Relaxed structures: P4/nmm LaOCl(001) on P4/nmm BaHfN2(001)

1 cell of LaOCl(001) on 1 of BaHfN2(001), with [010] along [100]; the film is strained by +0.6% and +0.6% in the plane and −0.4% along its normal. The learned potential PET-MAD placed the film on the substrate, for up to three pairs of terminations. DFT then relaxed up to 6 Å on each side of the interface, with the rest of the substrate held and the rest of the film rigid, and the same atoms of each slab alone.

The interface (6 Ba, 6 Cl, 6 Hf, 6 La, 12 N and 6 O atoms), relaxed in r2SCAN+rVV10:
42
Lattice="4.1228 0 0 0 4.1228 0 0 0 60.48" pbc="T T F"
Ba 0.004 2.057 7.897
N 2.055 4.116 8.246
Hf 2.061 4.12 10.21
N 2.062 2.059 10.932
N 0 4.122 10.93
Hf 0.001 2.061 11.642
N 0 2.061 13.62
Ba 2.061 0 13.838
Ba 0 2.061 16.37
N 2.061 0 16.587
Hf 2.061 0 18.567
N 0 0 19.282
N 2.061 2.061 19.282
Hf 0 2.061 19.996
N 0 2.061 21.976
Ba 2.061 0 22.194
Ba 0 2.061 24.726
N 2.061 0 24.943
Hf 2.061 0 26.918
N 4.122 0 27.633
N 2.061 2.062 27.633
Hf 4.122 2.062 28.352
N 4.121 2.063 30.315
Ba 2.061 4.12 30.572
Cl 2.042 4.115 33.735
La 4.104 2.053 35.041
O 2.042 2.053 36.247
O 4.103 4.114 36.247
La 2.042 4.114 37.449
Cl 4.103 2.053 38.778
Cl 2.041 4.114 40.573
La 4.103 2.052 41.902
O 2.041 2.054 43.105
O 4.103 4.113 43.107
La 2.041 4.115 44.309
Cl 4.103 2.053 45.638
Cl 2.041 4.114 47.433
La 4.106 2.053 48.781
O 2.047 2.052 49.977
O 4.108 4.114 49.978
La 2.043 4.113 51.18
Cl 4.104 2.053 52.587

The strained slab of P4/nmm LaOCl(001) alone (6 Cl, 6 La and 6 O atoms), relaxed in r2SCAN+rVV10:
18
Lattice="4.1228 0 0 0 4.1228 0 0 0 32" pbc="T T F"
Cl 2.036 4.113 6.545
La 4.098 2.051 7.939
O 2.037 2.051 9.141
O 4.098 4.113 9.141
La 2.037 4.113 10.343
Cl 4.097 2.051 11.674
Cl 2.036 4.112 13.469
La 4.097 2.05 14.799
O 2.036 2.052 16.002
O 4.097 4.111 16.003
La 2.036 4.113 17.206
Cl 4.097 2.051 18.535
Cl 2.036 4.112 20.33
La 4.1 2.051 21.678
O 2.042 2.05 22.874
O 4.103 4.112 22.875
La 2.038 4.112 24.076
Cl 4.098 2.051 25.483
